Relaxed structures from a DFT study of a vacancy of Mo in free-standing monolayer 2H-MoS2

They can include metastable forms and reference structures, such as a clean host or a free molecule. Learned potentials proposed many of the starting structures, and made any amorphous part.

A slab (Mo35S72, charge -2, net moment 4 μB), relaxed in r2SCAN+rVV10:
107
Lattice="19.0338 0 0 -9.5169 16.4837 0 0 0 19" pbc="T T F"
S 6.349 1.832 7.948
S 9.526 1.831 7.948
S 12.707 1.824 7.949
S -1.569 4.586 7.943
S 1.589 4.605 7.939
S 4.762 4.582 7.947
S 7.938 4.581 7.948
S 11.115 4.578 7.948
S 14.294 4.567 7.95
S -3.169 7.327 7.946
S -0.001 7.337 7.943
S 3.171 7.334 7.944
S 6.349 7.332 7.948
S 9.524 7.333 7.948
S 12.695 7.327 7.948
S -4.757 10.077 7.946
S -1.589 10.074 7.944
S 1.576 10.072 7.943
S 4.744 10.068 7.944
S 7.933 10.087 7.948
S 11.103 10.091 7.949
S -6.333 12.834 7.94
S -3.167 12.817 7.944
S -0.008 12.815 7.943
S 3.147 12.807 7.941
S 6.307 12.799 7.947
S 4.727 15.545 7.948
S 7.858 15.517 7.934
S -4.742 15.558 7.937
S -1.583 15.564 7.945
S 1.576 15.559 7.944
S 0.039 1.812 7.987
S 3.165 1.83 7.955
S 15.909 1.796 7.961
S 9.508 12.868 7.959
S -7.964 15.624 8.011
Mo 7.938 2.748 9.501
Mo 11.116 2.744 9.502
Mo 14.301 2.732 9.502
Mo -1.545 2.76 9.501
Mo 1.591 2.792 9.502
Mo 4.764 2.751 9.501
Mo -3.16 5.498 9.502
Mo 0.007 5.514 9.501
Mo 3.177 5.511 9.501
Mo 6.35 5.499 9.501
Mo 9.527 5.498 9.501
Mo 12.703 5.492 9.502
Mo -4.753 8.245 9.502
Mo -1.586 8.247 9.502
Mo 1.583 8.248 9.501
Mo 4.754 8.243 9.501
Mo 7.936 8.25 9.501
Mo 11.109 8.251 9.501
Mo -6.338 10.998 9.501
Mo -3.17 10.989 9.502
Mo -0.007 10.987 9.502
Mo 3.156 10.982 9.502
Mo 6.324 10.974 9.502
Mo 9.516 11.012 9.501
Mo -4.745 13.735 9.501
Mo -1.585 13.732 9.502
Mo 1.571 13.726 9.502
Mo 4.721 13.713 9.502
Mo 7.875 13.74 9.501
Mo -7.903 13.755 9.501
Mo 6.33 16.429 9.501
Mo -6.307 16.47 9.502
Mo -3.162 16.479 9.501
Mo -0.001 16.479 9.502
Mo 3.153 16.471 9.502
S 0.041 1.813 11.018
S 3.165 1.83 11.049
S 15.909 1.796 11.042
S 9.508 12.868 11.043
S -7.962 15.623 10.994
S 6.349 1.832 11.054
S 9.526 1.831 11.055
S 12.707 1.825 11.055
S -1.568 4.586 11.06
S 1.59 4.606 11.064
S 4.762 4.583 11.055
S 7.938 4.581 11.054
S 11.115 4.578 11.055
S 14.294 4.567 11.054
S -3.169 7.327 11.058
S -0.001 7.337 11.06
S 3.171 7.333 11.058
S 6.349 7.332 11.054
S 9.524 7.333 11.054
S 12.695 7.327 11.055
S -4.757 10.077 11.057
S -1.589 10.074 11.059
S 1.576 10.072 11.06
S 4.745 10.067 11.059
S 7.933 10.086 11.055
S 11.103 10.091 11.053
S -6.334 12.833 11.063
S -3.167 12.817 11.059
S -0.008 12.815 11.06
S 3.147 12.806 11.063
S 6.308 12.799 11.057
S 4.728 15.545 11.056
S 7.862 15.519 11.065
S -4.742 15.558 11.066
S -1.583 15.564 11.058
S 1.575 15.559 11.06

A slab (Mo35S72, charge -2, net moment 2 μB), relaxed in HSE06:
107
Lattice="18.902 0 0 -9.451 16.3696 0 0 0 19" pbc="T T F"
S 1.586 4.613 7.948
S -3.146 7.284 7.95
S -0.002 7.302 7.947
S 3.149 7.297 7.948
S -4.715 9.995 7.948
S -1.577 10.01 7.948
S 1.564 10.01 7.948
S 4.706 9.993 7.947
S -6.273 12.715 7.917
S -0.007 12.73 7.948
S 3.125 12.72 7.946
S 6.248 12.689 7.947
S -4.697 15.445 7.918
S -1.563 15.455 7.948
S 1.57 15.452 7.949
S 3.137 1.839 7.96
S 6.304 1.815 7.961
S 9.46 1.816 7.954
S 12.617 1.811 7.954
S 15.792 1.796 7.963
S 0.032 1.925 7.961
S 7.882 4.544 7.955
S 11.036 4.541 7.954
S 14.191 4.537 7.954
S -1.571 4.578 7.955
S 4.73 4.557 7.953
S 6.301 7.275 7.954
S 9.457 7.271 7.954
S 12.609 7.269 7.954
S 7.869 9.994 7.952
S 11.032 10.002 7.961
S -3.148 12.73 7.958
S 9.427 12.733 7.959
S 4.7 15.44 7.954
S 7.799 15.379 7.959
S -8.208 15.652 8.49
Mo 3.283 0.014 9.5
Mo 4.728 2.743 9.5
Mo 7.885 2.724 9.5
Mo 11.038 2.723 9.499
Mo 14.198 2.716 9.499
Mo -1.553 2.761 9.5
Mo 1.564 2.815 9.5
Mo 12.612 5.449 9.5
Mo -3.148 5.476 9.5
Mo 0.006 5.502 9.5
Mo 3.162 5.496 9.5
Mo 6.306 5.458 9.5
Mo 9.459 5.452 9.5
Mo -4.719 8.185 9.5
Mo -1.575 8.2 9.5
Mo 1.571 8.202 9.5
Mo 4.72 8.188 9.5
Mo 7.877 8.179 9.5
Mo 11.034 8.179 9.5
Mo -6.275 10.908 9.5
Mo -3.147 10.908 9.5
Mo -0.007 10.917 9.5
Mo 3.133 10.908 9.499
Mo 6.272 10.883 9.499
Mo 9.439 10.904 9.499
Mo 11.081 13.519 9.5
Mo -4.727 13.642 9.5
Mo -1.57 13.641 9.5
Mo 1.562 13.634 9.499
Mo 4.689 13.613 9.499
Mo 7.795 13.608 9.499
Mo -3.133 16.349 9.5
Mo 6.283 16.334 9.498
Mo 0.003 16.364 9.5
Mo 3.134 16.358 9.499
S -8.207 15.651 10.512
S 3.137 1.839 11.041
S 6.305 1.814 11.039
S 9.461 1.816 11.046
S 12.617 1.811 11.044
S 15.792 1.795 11.035
S 0.032 1.925 11.039
S 7.883 4.544 11.045
S 11.037 4.541 11.045
S 14.191 4.537 11.045
S -1.571 4.578 11.044
S 4.73 4.557 11.048
S 6.302 7.275 11.045
S 9.457 7.271 11.045
S 12.608 7.268 11.046
S 7.869 9.995 11.047
S 11.032 10.002 11.038
S -3.148 12.73 11.041
S 9.426 12.733 11.04
S 4.701 15.441 11.043
S 7.8 15.379 11.038
S 1.57 15.452 11.049
S 1.586 4.614 11.053
S -3.146 7.284 11.05
S -0.002 7.303 11.053
S 3.149 7.297 11.052
S -4.715 9.995 11.051
S -1.577 10.01 11.051
S 1.564 10.01 11.051
S 4.706 9.994 11.052
S -6.273 12.715 11.082
S -0.006 12.73 11.051
S 3.126 12.72 11.053
S 6.248 12.689 11.051
S -4.697 15.444 11.083
S -1.563 15.455 11.051

A slab (Mo35S72, charge -2), relaxed in HSE06:
107
Lattice="18.902 0 0 -9.451 16.3696 0 0 0 19" pbc="T T F"
S -0.011 1.955 7.944
S -1.569 4.624 7.945
S 0.005 7.31 7.948
S 3.121 12.712 7.947
S 4.66 15.418 7.944
S 7.751 15.401 7.939
S 3.127 1.81 7.963
S 6.302 1.814 7.959
S 9.458 1.817 7.959
S 12.63 1.812 7.955
S 15.847 1.766 7.992
S 4.728 4.539 7.962
S 7.881 4.544 7.959
S 11.038 4.541 7.957
S 14.198 4.527 7.955
S 1.587 4.582 7.966
S -3.151 7.297 7.953
S 3.153 7.286 7.954
S 6.304 7.273 7.96
S 9.456 7.272 7.958
S 12.608 7.27 7.958
S -4.721 10.007 7.954
S -1.577 10.014 7.953
S 1.568 10.008 7.953
S 4.716 9.996 7.953
S 7.883 10.005 7.96
S 11.031 10.004 7.957
S -6.289 12.722 7.961
S -3.149 12.73 7.954
S -0.012 12.729 7.953
S 6.273 12.705 7.963
S 9.445 12.754 7.96
S -7.866 15.454 7.995
S -4.711 15.453 7.961
S -1.577 15.455 7.955
S 1.554 15.451 7.953
Mo 4.724 2.714 9.507
Mo 7.881 2.726 9.505
Mo 11.044 2.721 9.501
Mo 14.218 2.705 9.498
Mo -1.475 2.823 9.499
Mo 1.589 2.757 9.504
Mo 12.617 5.445 9.501
Mo -3.151 5.485 9.5
Mo 0.003 5.512 9.502
Mo 3.162 5.48 9.505
Mo 6.306 5.453 9.506
Mo 9.46 5.452 9.504
Mo -4.723 8.193 9.503
Mo -1.573 8.205 9.503
Mo 1.576 8.2 9.504
Mo 4.724 8.186 9.505
Mo 7.881 8.182 9.505
Mo 11.031 8.181 9.504
Mo -6.291 10.902 9.505
Mo -3.148 10.916 9.505
Mo -0.005 10.916 9.504
Mo 3.137 10.905 9.503
Mo 6.285 10.893 9.503
Mo 9.461 10.921 9.504
Mo -4.711 13.632 9.507
Mo -1.578 13.637 9.505
Mo 1.557 13.63 9.502
Mo 4.677 13.613 9.5
Mo 7.857 13.614 9.5
Mo -7.855 13.667 9.506
Mo 6.269 16.237 9.497
Mo -6.313 16.333 9.508
Mo -3.137 16.366 9.507
Mo -0.007 16.364 9.503
Mo 3.124 16.358 9.499
S 3.125 1.812 11.049
S 9.462 1.817 11.048
S 12.632 1.812 11.043
S 15.846 1.765 11.004
S 4.728 4.54 11.05
S 11.04 4.54 11.047
S 14.199 4.525 11.043
S 1.584 4.583 11.041
S 12.609 7.268 11.047
S 7.882 10.006 11.048
S 6.273 12.708 11.039
S 9.441 12.756 11.047
S -7.867 15.453 11.02
S 6.303 1.814 11.054
S -0.013 1.957 11.061
S 7.883 4.544 11.051
S -1.57 4.623 11.055
S -3.151 7.295 11.051
S 0.003 7.309 11.057
S 3.152 7.287 11.055
S 6.304 7.273 11.05
S 9.457 7.271 11.05
S -4.721 10.005 11.055
S -1.577 10.013 11.055
S 1.568 10.008 11.054
S 4.716 9.997 11.055
S 11.03 10.004 11.052
S -6.289 12.721 11.052
S -3.147 12.729 11.057
S -0.009 12.729 11.055
S 3.122 12.714 11.056
S 4.662 15.42 11.053
S 7.753 15.406 11.053
S -4.71 15.452 11.053
S -1.575 15.455 11.055
S 1.558 15.452 11.051

A slab (Mo35S72, charge -2, net moment 4 μB), relaxed in HSE06:
107
Lattice="18.902 0 0 -9.451 16.3696 0 0 0 19" pbc="T T F"
S 0 7.298 7.948
S -1.575 10.009 7.95
S 1.568 10.008 7.949
S -6.28 12.729 7.937
S -0.004 12.73 7.95
S 3.131 12.721 7.948
S -4.712 15.444 7.937
S 3.123 1.816 7.966
S 6.298 1.815 7.957
S 9.458 1.816 7.955
S 12.622 1.81 7.955
S 15.807 1.787 7.969
S 0.028 1.882 7.956
S 4.725 4.546 7.954
S 7.88 4.543 7.955
S 11.037 4.541 7.955
S 14.194 4.534 7.955
S -1.565 4.575 7.953
S 1.58 4.59 7.951
S -3.147 7.284 7.951
S 3.15 7.289 7.95
S 6.303 7.274 7.955
S 9.457 7.273 7.955
S 12.608 7.271 7.955
S -4.721 10.003 7.951
S 4.714 9.997 7.95
S 7.876 10.005 7.954
S 11.028 10.008 7.956
S -3.143 12.728 7.951
S 6.266 12.707 7.951
S 9.44 12.757 7.966
S 4.707 15.438 7.953
S 7.835 15.405 7.956
S -1.572 15.457 7.952
S 1.57 15.453 7.951
S -7.954 15.505 8.071
Mo 4.721 2.728 9.5
Mo 7.88 2.724 9.5
Mo 11.039 2.722 9.5
Mo 14.204 2.712 9.5
Mo -1.533 2.759 9.501
Mo 1.559 2.784 9.5
Mo 12.614 5.449 9.5
Mo -3.145 5.472 9.5
Mo 0.005 5.494 9.5
Mo 3.158 5.481 9.5
Mo 6.303 5.455 9.5
Mo 9.459 5.452 9.5
Mo -4.72 8.187 9.5
Mo -1.574 8.198 9.5
Mo 1.573 8.198 9.5
Mo 4.723 8.187 9.5
Mo 7.879 8.184 9.5
Mo 11.032 8.184 9.5
Mo -6.29 10.913 9.5
Mo -3.146 10.912 9.5
Mo -0.004 10.916 9.5
Mo 3.138 10.909 9.5
Mo 6.283 10.894 9.5
Mo 9.449 10.917 9.5
Mo -7.833 13.613 9.5
Mo -4.713 13.634 9.5
Mo -1.572 13.639 9.5
Mo 1.565 13.634 9.5
Mo 4.696 13.618 9.5
Mo 7.82 13.628 9.5
Mo -6.255 16.347 9.5
Mo 6.296 16.318 9.5
Mo -3.145 16.36 9.5
Mo 0.001 16.364 9.5
Mo 3.14 16.358 9.5
S -7.955 15.505 10.928
S 3.123 1.816 11.035
S 6.298 1.815 11.044
S 9.459 1.816 11.045
S 12.621 1.81 11.044
S 15.806 1.787 11.031
S 0.027 1.883 11.045
S 4.725 4.546 11.046
S 7.881 4.543 11.045
S 11.037 4.541 11.045
S 14.194 4.534 11.044
S -1.565 4.575 11.047
S 1.58 4.59 11.05
S -3.147 7.284 11.049
S 6.303 7.274 11.045
S 9.457 7.273 11.045
S 12.608 7.271 11.045
S -4.721 10.003 11.048
S 7.876 10.005 11.046
S 11.029 10.008 11.043
S -3.143 12.728 11.048
S 6.266 12.707 11.05
S 9.44 12.756 11.034
S 4.707 15.438 11.047
S 7.833 15.404 11.046
S -1.572 15.457 11.048
S 1.57 15.453 11.049
S 0 7.298 11.053
S 3.15 7.289 11.05
S -1.576 10.009 11.05
S 1.568 10.008 11.051
S 4.714 9.998 11.05
S -6.28 12.729 11.063
S -0.004 12.73 11.05
S 3.131 12.721 11.052
S -4.713 15.444 11.063

A slab (Mo35S72, charge -2), relaxed in HSE06:
107
Lattice="18.902 0 0 -9.451 16.3696 0 0 0 19" pbc="T T F"
S 3.175 1.874 7.934
S -1.556 4.61 7.949
S 1.605 4.621 7.95
S -0.001 7.316 7.946
S 3.15 7.305 7.945
S -4.729 10.009 7.949
S -1.591 10.023 7.95
S 1.555 10.016 7.949
S 4.7 9.989 7.945
S -6.329 12.741 7.94
S -0.024 12.736 7.95
S 3.115 12.712 7.946
S 9.416 12.683 7.934
S 4.681 15.412 7.95
S -4.747 15.481 7.939
S -1.581 15.461 7.949
S 6.322 1.82 7.959
S 9.475 1.813 7.955
S 12.647 1.802 7.956
S 15.861 1.755 7.99
S 0.045 1.969 7.96
S 7.897 4.542 7.954
S 11.055 4.531 7.956
S 14.213 4.516 7.956
S 4.744 4.569 7.954
S -3.148 7.292 7.952
S 6.306 7.273 7.954
S 9.466 7.26 7.954
S 12.619 7.257 7.955
S 7.866 9.976 7.954
S 11.036 9.985 7.96
S 6.252 12.67 7.95
S -3.183 12.751 7.962
S 7.768 15.346 7.96
S 1.562 15.45 7.952
S -8.266 15.686 8.488
Mo 3.213 0.099 9.5
Mo 7.901 2.726 9.5
Mo 11.061 2.713 9.5
Mo 14.236 2.694 9.501
Mo -1.463 2.807 9.5
Mo 1.653 2.815 9.5
Mo 4.75 2.751 9.5
Mo 9.474 5.443 9.5
Mo 12.632 5.435 9.5
Mo -3.141 5.478 9.5
Mo 0.014 5.517 9.5
Mo 3.171 5.509 9.5
Mo 6.32 5.459 9.5
Mo -4.722 8.192 9.5
Mo -1.578 8.211 9.5
Mo 1.571 8.209 9.5
Mo 4.72 8.188 9.5
Mo 7.883 8.167 9.5
Mo 11.041 8.164 9.5
Mo -6.293 10.915 9.5
Mo -3.166 10.923 9.5
Mo -0.02 10.924 9.5
Mo 3.127 10.904 9.5
Mo 6.265 10.869 9.5
Mo 9.443 10.881 9.5
Mo 7.839 13.531 9.5
Mo 10.972 13.539 9.5
Mo -1.591 13.65 9.5
Mo 1.551 13.631 9.5
Mo 4.68 13.599 9.5
Mo -4.769 13.667 9.5
Mo 6.288 16.234 9.501
Mo -3.148 16.362 9.5
Mo -0.004 16.363 9.5
Mo 3.136 16.35 9.501
S -8.266 15.686 10.511
S 6.322 1.82 11.041
S 9.475 1.813 11.046
S 12.647 1.802 11.045
S 15.862 1.756 11.011
S 0.045 1.969 11.041
S 7.896 4.542 11.046
S 11.055 4.531 11.045
S 14.213 4.516 11.045
S 4.744 4.569 11.046
S -3.148 7.293 11.048
S 6.306 7.272 11.046
S 9.466 7.26 11.047
S 12.619 7.258 11.046
S 7.866 9.976 11.047
S 11.036 9.985 11.041
S -3.183 12.751 11.038
S 7.769 15.346 11.041
S 1.561 15.45 11.049
S 3.175 1.874 11.066
S -1.556 4.61 11.051
S 1.605 4.62 11.05
S -0.001 7.316 11.054
S 3.15 7.305 11.055
S -4.729 10.009 11.052
S -1.591 10.023 11.051
S 1.555 10.015 11.051
S 4.7 9.989 11.055
S -6.329 12.741 11.061
S -0.025 12.736 11.051
S 3.115 12.712 11.054
S 6.252 12.669 11.051
S 9.416 12.683 11.066
S 4.681 15.412 11.052
S -4.747 15.481 11.06
S -1.582 15.461 11.051

A slab (Mo35S72, charge +2), relaxed in HSE06:
107
Lattice="18.902 0 0 -9.451 16.3696 0 0 0 19" pbc="T T F"
S 9.455 1.826 7.945
S 12.612 1.83 7.933
S 11.035 4.546 7.947
S 6.301 7.264 7.948
S 9.455 7.259 7.941
S 12.611 7.259 7.947
S -4.714 9.981 7.941
S 1.56 10.003 7.948
S 4.707 9.983 7.94
S 7.86 9.972 7.923
S 11.032 9.973 7.932
S 6.22 12.649 7.903
S -6.261 12.698 7.906
S -0.017 12.731 7.943
S 3.115 12.713 7.924
S 9.465 12.708 7.876
S 7.769 15.337 7.897
S 4.69 15.441 7.914
S -4.689 15.471 7.948
S 1.555 15.458 7.93
S 3.135 1.836 8.016
S 6.303 1.835 7.98
S 15.788 1.806 7.962
S -0.036 1.91 8.027
S 4.735 4.547 7.965
S 7.882 4.544 7.954
S 14.19 4.545 7.959
S -1.58 4.615 7.974
S 1.569 4.56 7.989
S -3.15 7.277 7.963
S -0.004 7.294 7.961
S 3.149 7.282 7.955
S -1.582 10.005 7.951
S -3.156 12.737 7.962
S -1.571 15.468 7.951
S -8.102 15.633 8.461
Mo 7.794 13.614 9.377
Mo 3.311 0.043 9.537
Mo 6.322 0.002 9.52
Mo 9.454 0.005 9.493
Mo 12.583 0 9.469
Mo 7.893 2.732 9.509
Mo 11.036 2.727 9.492
Mo 14.19 2.72 9.496
Mo -1.55 2.799 9.493
Mo 4.728 2.751 9.541
Mo 12.608 5.448 9.503
Mo -3.159 5.472 9.525
Mo 0.003 5.501 9.529
Mo 3.174 5.479 9.513
Mo 6.31 5.459 9.508
Mo 9.459 5.452 9.498
Mo -1.58 8.198 9.512
Mo 1.572 8.198 9.507
Mo 4.727 8.184 9.499
Mo 7.878 8.175 9.49
Mo 11.031 8.168 9.489
Mo 14.173 8.179 9.504
Mo -3.158 10.908 9.5
Mo -0.011 10.919 9.499
Mo 3.138 10.909 9.49
Mo 6.293 10.881 9.485
Mo 9.433 10.9 9.458
Mo 12.61 10.893 9.481
Mo 11.069 13.48 9.467
Mo 1.561 13.639 9.485
Mo 4.689 13.617 9.467
Mo -4.75 13.655 9.502
Mo -1.575 13.65 9.501
Mo 6.252 16.313 9.501
Mo 1.558 2.813 9.619
S -8.139 15.57 10.543
S 9.471 1.82 11.05
S 12.61 1.808 11.035
S 15.78 1.794 11.031
S 11.032 4.539 11.048
S 6.31 7.281 11.05
S 9.457 7.27 11.043
S -4.73 9.994 11.049
S 4.719 10.002 11.043
S 7.88 9.994 11.033
S 11.013 9.992 11.02
S -3.157 12.733 11.04
S -0.003 12.737 11.047
S 3.133 12.727 11.036
S 6.286 12.732 11.007
S 9.426 12.735 10.984
S 4.664 15.431 11.021
S 7.778 15.448 10.968
S 1.575 15.459 11.033
S 3.177 1.821 11.124
S 6.331 1.83 11.068
S 0.052 1.973 11.099
S 14.172 4.531 11.06
S -1.577 4.586 11.08
S 4.745 4.577 11.075
S 7.892 4.552 11.056
S 1.605 4.658 11.094
S -3.158 7.292 11.066
S -0.002 7.315 11.072
S 3.159 7.301 11.058
S 12.597 7.266 11.051
S -1.582 10.018 11.056
S 1.569 10.017 11.05
S -6.292 12.694 11.055
S -4.675 15.443 11.097
S -1.549 15.462 11.059

A slab (Mo35S72, charge +2, net moment 2 μB), relaxed in HSE06:
107
Lattice="18.902 0 0 -9.451 16.3696 0 0 0 19" pbc="T T F"
S 9.45 1.824 7.949
S 12.6 1.824 7.949
S -1.578 4.58 7.947
S 1.575 4.578 7.947
S -0.001 7.288 7.95
S 6.304 7.272 7.95
S 1.573 10.003 7.95
S 4.722 9.997 7.949
S 7.879 10 7.949
S -6.273 12.713 7.945
S -3.14 12.725 7.949
S -0.001 12.73 7.949
S 3.138 12.725 7.946
S 6.272 12.713 7.941
S -4.699 15.446 7.945
S 4.696 15.446 7.941
S -1.57 15.461 7.95
S 1.567 15.461 7.948
S -0.002 1.837 8.009
S 3.131 1.809 7.963
S 6.3 1.824 7.95
S 15.767 1.81 7.958
S 4.728 4.545 7.951
S 7.877 4.548 7.95
S 11.023 4.549 7.95
S 14.172 4.546 7.951
S -3.155 7.279 7.952
S 3.153 7.279 7.951
S 9.45 7.273 7.95
S 12.597 7.273 7.951
S -4.724 9.997 7.952
S -1.576 10.003 7.951
S 11.023 10 7.95
S 9.451 12.749 7.956
S -7.858 15.447 8.003
S 7.848 15.443 7.989
Mo 6.309 0.004 9.5
Mo 9.45 0.004 9.499
Mo 12.591 0.005 9.498
Mo 4.72 2.725 9.502
Mo 7.875 2.73 9.5
Mo 11.025 2.73 9.5
Mo 14.18 2.725 9.5
Mo -1.563 2.775 9.501
Mo 1.562 2.776 9.505
Mo -0.001 5.474 9.503
Mo 3.158 5.462 9.502
Mo 6.302 5.456 9.501
Mo 9.45 5.456 9.5
Mo 12.598 5.456 9.501
Mo 15.742 5.462 9.503
Mo -1.578 8.188 9.502
Mo 1.576 8.188 9.501
Mo 4.729 8.182 9.5
Mo 7.877 8.183 9.5
Mo 11.024 8.183 9.501
Mo 14.172 8.182 9.502
Mo -3.149 10.91 9.501
Mo -0.001 10.913 9.5
Mo 3.147 10.91 9.499
Mo 6.299 10.903 9.498
Mo 9.45 10.918 9.499
Mo 12.601 10.902 9.502
Mo -7.829 13.628 9.498
Mo -4.711 13.632 9.501
Mo -1.572 13.641 9.5
Mo 1.571 13.641 9.499
Mo 4.709 13.632 9.498
Mo 7.828 13.628 9.496
Mo -6.266 16.335 9.505
Mo 6.265 16.335 9.498
S 0.001 1.849 11.009
S 3.134 1.81 11.046
S 9.45 1.823 11.05
S 12.599 1.822 11.049
S 15.767 1.808 11.041
S 4.723 9.998 11.049
S 7.878 10.001 11.05
S 9.449 12.752 11.039
S -7.853 15.449 11.003
S -1.569 15.461 11.05
S 1.569 15.461 11.048
S 7.861 15.453 10.989
S 6.302 1.823 11.051
S 4.73 4.546 11.052
S 7.877 4.548 11.051
S 11.023 4.548 11.051
S 14.17 4.545 11.052
S -1.578 4.578 11.059
S 1.577 4.581 11.059
S -3.156 7.28 11.053
S -0.001 7.289 11.054
S 3.154 7.281 11.051
S 6.304 7.273 11.051
S 9.45 7.273 11.051
S 12.596 7.273 11.052
S -4.725 9.998 11.052
S -1.575 10.004 11.052
S 1.574 10.005 11.051
S 11.021 10.001 11.051
S -6.276 12.715 11.057
S -3.139 12.725 11.053
S 0 12.732 11.05
S 3.139 12.726 11.051
S 6.274 12.715 11.053
S -4.695 15.445 11.057
S 4.696 15.445 11.053

A slab (Mo35S72, charge +1, net moment 1 μB), relaxed in HSE06:
107
Lattice="18.902 0 0 -9.451 16.3696 0 0 0 19" pbc="T T F"
S 3.164 1.852 7.94
S -4.721 9.988 7.946
S -1.581 10.01 7.949
S -6.287 12.701 7.912
S -0.008 12.734 7.949
S 9.431 12.704 7.936
S -4.692 15.465 7.912
S -1.559 15.465 7.946
S 6.322 1.83 7.957
S 9.471 1.823 7.96
S 12.629 1.819 7.974
S 15.811 1.786 8.031
S 0.009 1.921 7.996
S 7.892 4.547 7.959
S 11.042 4.538 7.966
S 14.191 4.525 7.975
S -1.573 4.58 7.977
S 1.588 4.614 7.954
S 4.743 4.564 7.955
S -3.151 7.279 7.959
S -0.002 7.3 7.954
S 3.155 7.293 7.953
S 6.307 7.271 7.958
S 9.459 7.26 7.959
S 12.608 7.256 7.96
S 1.567 10.009 7.952
S 4.713 9.991 7.952
S 7.87 9.979 7.953
S 11.028 9.979 7.955
S -3.157 12.736 7.954
S 3.129 12.722 7.952
S 6.249 12.686 7.951
S 4.7 15.443 7.974
S 7.792 15.4 7.991
S 1.572 15.46 7.957
S -8.11 15.597 8.376
Mo 3.282 0.049 9.483
Mo 6.319 -0.002 9.495
Mo 9.454 0.001 9.506
Mo 4.739 2.746 9.503
Mo 7.894 2.73 9.507
Mo 11.043 2.723 9.516
Mo 14.202 2.715 9.537
Mo 1.584 2.809 9.5
Mo 9.463 5.449 9.512
Mo 12.614 5.445 9.517
Mo -3.154 5.473 9.517
Mo 0.006 5.502 9.516
Mo 3.171 5.486 9.506
Mo 6.314 5.458 9.508
Mo -4.725 8.182 9.506
Mo -1.578 8.2 9.505
Mo 1.575 8.199 9.504
Mo 4.727 8.184 9.506
Mo 7.881 8.172 9.507
Mo 11.034 8.168 9.506
Mo -6.29 10.898 9.494
Mo -3.158 10.912 9.497
Mo -0.01 10.92 9.501
Mo 3.139 10.908 9.503
Mo 6.287 10.882 9.504
Mo 9.442 10.892 9.5
Mo 11.05 13.503 9.48
Mo -1.577 13.649 9.497
Mo 1.562 13.637 9.504
Mo 4.692 13.615 9.513
Mo 7.812 13.594 9.493
Mo -4.751 13.657 9.486
Mo 3.136 16.365 9.515
Mo -1.527 2.796 9.564
Mo 6.266 16.297 9.563
S -8.229 15.664 10.434
S 3.152 1.84 11.048
S 6.317 1.822 11.047
S 11.031 9.989 11.045
S -3.166 12.741 11.032
S 9.434 12.721 11.045
S 9.462 1.817 11.059
S 12.612 1.811 11.072
S 15.792 1.796 11.088
S 0.017 1.976 11.084
S 7.888 4.545 11.059
S 11.036 4.541 11.064
S 14.188 4.543 11.073
S -1.571 4.622 11.079
S 1.594 4.605 11.062
S 4.741 4.558 11.057
S -3.151 7.293 11.06
S 0.001 7.311 11.062
S 3.154 7.294 11.058
S 6.307 7.272 11.057
S 9.459 7.266 11.058
S 12.608 7.268 11.059
S -4.723 9.999 11.052
S -1.584 10.018 11.052
S 1.564 10.012 11.053
S 4.713 9.993 11.056
S 7.874 9.986 11.055
S -6.292 12.717 11.056
S -0.014 12.734 11.052
S 3.122 12.715 11.06
S 6.263 12.69 11.059
S 4.664 15.42 11.077
S 7.752 15.371 11.077
S -4.707 15.46 11.058
S -1.569 15.461 11.052
S 1.562 15.453 11.059

A slab (Mo35S72, net moment 2 μB), relaxed in HSE06:
107
Lattice="18.902 0 0 -9.451 16.3696 0 0 0 19" pbc="T T F"
S 0.027 1.989 7.94
S 1.596 4.626 7.949
S -0.001 7.313 7.946
S 3.154 7.298 7.947
S -4.724 9.997 7.948
S -1.584 10.016 7.949
S 1.561 10.011 7.949
S 4.707 9.988 7.947
S -6.291 12.715 7.926
S -0.015 12.733 7.949
S 3.117 12.714 7.945
S 6.242 12.674 7.948
S 9.418 12.716 7.949
S 7.741 15.35 7.937
S -4.707 15.461 7.927
S -1.568 15.462 7.949
S 6.317 1.823 7.956
S 9.469 1.818 7.953
S 12.632 1.811 7.954
S 15.833 1.772 7.981
S 3.148 1.855 7.951
S 7.892 4.544 7.952
S 11.045 4.536 7.953
S 14.199 4.524 7.954
S -1.569 4.61 7.953
S 4.742 4.559 7.951
S -3.151 7.289 7.951
S 6.308 7.271 7.952
S 9.462 7.262 7.952
S 12.611 7.259 7.952
S 7.873 9.982 7.95
S 11.031 9.987 7.955
S -3.161 12.738 7.96
S 4.674 15.423 7.952
S 1.563 15.454 7.95
S -8.197 15.646 8.472
Mo 3.269 0.04 9.5
Mo 9.452 -0.001 9.5
Mo 4.741 2.745 9.501
Mo 7.894 2.728 9.5
Mo 11.05 2.72 9.501
Mo 14.219 2.704 9.501
Mo -1.498 2.804 9.501
Mo 1.592 2.829 9.502
Mo 9.467 5.447 9.5
Mo 12.62 5.44 9.501
Mo -3.151 5.477 9.501
Mo 0.008 5.515 9.501
Mo 3.173 5.496 9.501
Mo 6.316 5.457 9.5
Mo -4.724 8.184 9.5
Mo -1.578 8.205 9.501
Mo 1.573 8.204 9.501
Mo 4.726 8.184 9.5
Mo 7.882 8.171 9.5
Mo 11.036 8.169 9.5
Mo -6.291 10.902 9.5
Mo -3.158 10.914 9.5
Mo -0.013 10.92 9.5
Mo 3.133 10.905 9.5
Mo 6.278 10.873 9.5
Mo 9.444 10.891 9.499
Mo 11.051 13.518 9.499
Mo -1.58 13.648 9.5
Mo 1.556 13.634 9.5
Mo 4.679 13.605 9.5
Mo 7.797 13.576 9.499
Mo -4.747 13.653 9.5
Mo 6.273 16.264 9.501
Mo -3.136 16.367 9.5
Mo 3.132 16.36 9.501
S -8.197 15.645 10.527
S 6.317 1.823 11.045
S 9.469 1.818 11.048
S 12.632 1.811 11.048
S 15.833 1.772 11.021
S 7.892 4.544 11.048
S 11.044 4.536 11.048
S 14.198 4.524 11.048
S -1.569 4.61 11.05
S 4.743 4.56 11.05
S 6.308 7.271 11.048
S 9.462 7.263 11.048
S 12.611 7.26 11.048
S 7.874 9.983 11.049
S 11.031 9.987 11.044
S -3.162 12.738 11.041
S 9.418 12.716 11.05
S 4.674 15.423 11.049
S 3.148 1.855 11.051
S 0.028 1.99 11.064
S 1.596 4.627 11.053
S -3.151 7.289 11.051
S -0.001 7.314 11.056
S 3.155 7.298 11.054
S -4.724 9.997 11.052
S -1.584 10.016 11.052
S 1.561 10.011 11.052
S 4.708 9.988 11.053
S -6.292 12.715 11.073
S -0.016 12.733 11.052
S 3.117 12.714 11.056
S 6.243 12.674 11.051
S 7.742 15.351 11.061
S -4.707 15.46 11.074
S -1.569 15.462 11.052
S 1.563 15.454 11.051
